Relaxed structures from a DFT study of cleavage through a sheet of Bi on Si sites in the (100) plane of Si (Fd-3m); 1.69 Bi per nm² or 1 per 4 primitive cells of the plane, neutral cell, cut between atomic planes 1.36 Å apart

They can include metastable forms, forms that only their symmetry keeps from distorting, and reference structures, such as a clean host or a free molecule. Many lattices were held, and may come from another functional. Learned potentials proposed many of the starting structures, and made any amorphous part.

A slab (1 Bi and 55 Si atoms), relaxed in r2SCAN with the first 16 atoms held:
56
Lattice="7.6933 0 0 0 7.6933 0 0 0 30.2" pbc="T T F"
Si 0 0 13.05
Si 3.847 0 13.05
Si 0 3.847 13.05
Si 3.847 3.847 13.05
Si 1.923 0 14.41
Si 5.77 0 14.41
Si 1.923 3.847 14.41
Si 5.77 3.847 14.41
Si 1.923 1.923 15.77
Si 5.77 1.923 15.77
Si 1.923 5.77 15.77
Si 5.77 5.77 15.77
Si 0 1.923 17.13
Si 3.847 1.923 17.13
Si 0 5.77 17.13
Si 3.847 5.77 17.13
Si 4.483 1.924 6.127
Si 7.06 5.769 6.128
Si 6.703 1.923 6.843
Si 4.838 5.77 6.842
Si 3.955 0.104 7.575
Si 3.955 3.742 7.575
Si 7.586 3.95 7.576
Si 7.586 7.59 7.575
Si 1.924 0 8.822
Si 1.924 3.847 8.823
Si 5.77 0 9.109
Si 5.77 3.847 9.11
Si 1.895 1.923 10.229
Si 1.952 5.77 10.23
Si 5.739 1.924 10.436
Si 5.801 5.771 10.436
Si 0.019 1.923 11.69
Si 3.78 1.923 11.693
Si 0.067 5.77 11.693
Si 3.828 5.77 11.69
Si 3.885 0 18.479
Si 7.665 0 18.483
Si 3.869 3.847 18.498
Si 7.664 3.847 18.498
Si 1.933 0 19.756
Si 1.919 3.847 19.797
Si 5.774 0 19.909
Si 5.766 3.847 19.929
Si 1.935 1.911 21.118
Si 1.935 5.782 21.118
Si 5.751 1.911 21.312
Si 5.751 5.782 21.312
Si 0.067 1.846 22.554
Si 3.773 1.769 22.61
Si 0.067 5.847 22.554
Si 3.774 5.924 22.61
Si 0.796 3.847 23.395
Si 3.072 3.847 23.35
Si 3.44 0 24.142
Bi 0.637 0 24.414

A slab (1 Bi and 55 Si atoms), relaxed in r2SCAN with the first 16 atoms held:
56
Lattice="7.6933 0 0 0 7.6933 0 0 0 30.2" pbc="T T F"
Si 0 0 13.05
Si 3.847 0 13.05
Si 0 3.847 13.05
Si 3.847 3.847 13.05
Si 1.923 0 14.41
Si 5.77 0 14.41
Si 1.923 3.847 14.41
Si 5.77 3.847 14.41
Si 1.923 1.923 15.77
Si 5.77 1.923 15.77
Si 1.923 5.77 15.77
Si 5.77 5.77 15.77
Si 0 1.923 17.13
Si 3.847 1.923 17.13
Si 0 5.77 17.13
Si 3.847 5.77 17.13
Si 4.479 1.923 6.134
Si 7.057 5.771 6.123
Si 6.702 1.925 6.845
Si 4.834 5.77 6.841
Si 3.951 0.102 7.576
Si 3.95 3.745 7.575
Si 7.582 3.953 7.574
Si 7.581 7.589 7.576
Si 1.919 0 8.823
Si 1.919 3.847 8.824
Si 5.767 3.847 9.107
Si 5.766 7.691 9.109
Si 1.894 1.922 10.231
Si 1.949 5.771 10.231
Si 5.738 1.923 10.433
Si 5.798 5.768 10.435
Si 0.016 1.923 11.689
Si 3.781 1.923 11.692
Si 0.063 5.77 11.693
Si 3.827 5.77 11.69
Si 3.884 0 18.484
Si 7.64 0 18.487
Si 0.028 3.847 18.492
Si 3.83 3.847 18.493
Si 1.917 0 19.737
Si 5.776 3.847 19.803
Si 5.758 0 19.944
Si 1.928 3.847 19.909
Si 1.938 1.824 21.181
Si 5.756 2.002 21.246
Si 5.757 5.692 21.247
Si 1.938 5.87 21.182
Si 0.016 1.91 22.562
Si 3.805 1.999 22.605
Si 3.806 5.695 22.606
Si 0.016 5.786 22.563
Si 1.021 3.847 23.335
Si 4.512 0.001 23.58
Si 3.241 3.847 24.009
Bi 7.133 0.002 24.397

A slab (1 Bi and 55 Si atoms, net moment 1 μB), relaxed in r2SCAN with the first 16 atoms held:
56
Lattice="7.6933 0 0 0 7.6933 0 0 0 30.2" pbc="T T F"
Si 0 0 13.05
Si 3.847 0 13.05
Si 0 3.847 13.05
Si 3.847 3.847 13.05
Si 1.923 0 14.41
Si 5.77 0 14.41
Si 1.923 3.847 14.41
Si 5.77 3.847 14.41
Si 1.923 1.923 15.77
Si 5.77 1.923 15.77
Si 1.923 5.77 15.77
Si 5.77 5.77 15.77
Si 0 1.923 17.13
Si 3.847 1.923 17.13
Si 0 5.77 17.13
Si 3.847 5.77 17.13
Si 4.479 1.923 6.124
Si 7.06 5.771 6.125
Si 6.702 1.924 6.838
Si 4.837 5.77 6.838
Si 3.955 0.105 7.573
Si 3.954 3.742 7.573
Si 7.585 3.952 7.573
Si 7.584 7.589 7.573
Si 1.923 0 8.82
Si 1.923 3.847 8.822
Si 5.769 0 9.11
Si 5.77 3.846 9.108
Si 1.894 1.922 10.23
Si 1.952 5.771 10.23
Si 5.738 1.924 10.436
Si 5.801 5.769 10.436
Si 0.018 1.923 11.69
Si 3.78 1.923 11.693
Si 0.066 5.77 11.693
Si 3.829 5.77 11.689
Si 3.88 0 18.481
Si 7.638 0 18.485
Si 0.032 3.847 18.496
Si 3.831 3.847 18.495
Si 1.914 0 19.731
Si 5.78 3.847 19.803
Si 5.754 0 19.939
Si 1.933 3.847 19.916
Si 1.942 1.818 21.184
Si 5.755 2.002 21.241
Si 5.756 5.691 21.241
Si 1.943 5.876 21.184
Si 0.011 1.887 22.562
Si 3.821 1.953 22.609
Si 3.821 5.74 22.609
Si 0.012 5.806 22.563
Si 1 3.847 23.316
Si 4.445 0 23.754
Si 3.211 3.847 23.898
Bi 7.134 0 24.412

A slab (1 Bi and 55 Si atoms, net moment 1 μB), relaxed in r2SCAN with the first 16 atoms held:
56
Lattice="7.6933 0 0 0 7.6933 0 0 0 30.2" pbc="T T F"
Si 0 0 13.05
Si 3.847 0 13.05
Si 0 3.847 13.05
Si 3.847 3.847 13.05
Si 1.923 0 14.41
Si 5.77 0 14.41
Si 1.923 3.847 14.41
Si 5.77 3.847 14.41
Si 1.923 1.923 15.77
Si 5.77 1.923 15.77
Si 1.923 5.77 15.77
Si 5.77 5.77 15.77
Si 0 1.923 17.13
Si 3.847 1.923 17.13
Si 0 5.77 17.13
Si 3.847 5.77 17.13
Si 4.479 1.921 6.126
Si 7.059 5.77 6.125
Si 6.701 1.923 6.839
Si 4.837 5.767 6.839
Si 3.955 0.102 7.575
Si 3.953 3.74 7.572
Si 7.584 3.951 7.573
Si 7.584 7.588 7.574
Si 1.922 0 8.821
Si 1.922 3.846 8.821
Si 5.769 0.002 9.111
Si 5.769 3.849 9.109
Si 1.894 1.923 10.229
Si 1.951 5.77 10.229
Si 5.738 1.926 10.437
Si 5.801 5.772 10.438
Si 0.019 1.924 11.689
Si 3.778 1.923 11.693
Si 0.067 5.77 11.693
Si 3.827 5.77 11.69
Si 3.89 0 18.477
Si 7.656 0 18.482
Si 3.869 3.846 18.499
Si 7.668 3.847 18.497
Si 1.931 0 19.733
Si 1.921 3.846 19.804
Si 5.769 0 19.928
Si 5.769 3.846 19.925
Si 1.92 1.889 21.094
Si 1.92 5.804 21.093
Si 5.769 1.923 21.326
Si 5.769 5.769 21.325
Si 0.094 1.897 22.563
Si 3.755 1.894 22.578
Si 0.094 5.793 22.561
Si 3.755 5.797 22.578
Si 0.753 3.845 23.612
Si 3.06 3.845 23.636
Si 3.239 7.692 23.831
Bi 0.541 7.69 24.402

A periodic cell of the crystal with a sheet of the guest (BiSi55), relaxed in r2SCAN with its height free:
{"group": "C2", "cell": {"a": 10.88, "b": 10.88, "c": 19.368, "beta": 98.07}, "sites": [["Bi", "2b", 0, 0.2416, 0.5], ["Si", "2a", 0, 0.1173, 0], ["Si", "2a", 0, 0.6162, 0], ["Si", "2b", 0, 0.7414, 0.5], ["Si", "4c", 0.0353, 0.9873, 0.646], ["Si", "4c", 0.0353, 0.3665, 0.1424], ["Si", "4c", 0.0364, 0.8674, 0.1408], ["Si", "4c", 0.0375, 0.4955, 0.646], ["Si", "4c", 0.0685, 0.6187, 0.2819], ["Si", "4c", 0.0713, 0.1163, 0.2845], ["Si", "4c", 0.0717, 0.2414, 0.7865], ["Si", "4c", 0.0723, 0.7414, 0.7904], ["Si", "4c", 0.1064, 0.8656, 0.4283], ["Si", "4c", 0.1072, 0.9922, 0.9293], ["Si", "4c", 0.1073, 0.4905, 0.9293], ["Si", "4c", 0.1182, 0.3793, 0.4195], ["Si", "4c", 0.1421, 0.2413, 0.0714], ["Si", "4c", 0.1421, 0.6171, 0.5717], ["Si", "4c", 0.1435, 0.7414, 0.0705], ["Si", "4c", 0.1581, 0.1033, 0.5804], ["Si", "4c", 0.1772, 0.8642, 0.7182], ["Si", "4c", 0.1784, 0.4916, 0.2131], ["Si", "4c", 0.1785, 0.9912, 0.2132], ["Si", "4c", 0.1789, 0.3663, 0.7153], ["Si", "4c", 0.2094, 0.7425, 0.3541], ["Si", "4c", 0.2143, 0.1166, 0.8579], ["Si", "4c", 0.2154, 0.6151, 0.8589], ["Si", "4c", 0.2178, 0.2402, 0.354], ["Si", "4c", 0.2497, 0.3661, 0.0007], ["Si", "4c", 0.2497, 0.9914, 0.4989]]}
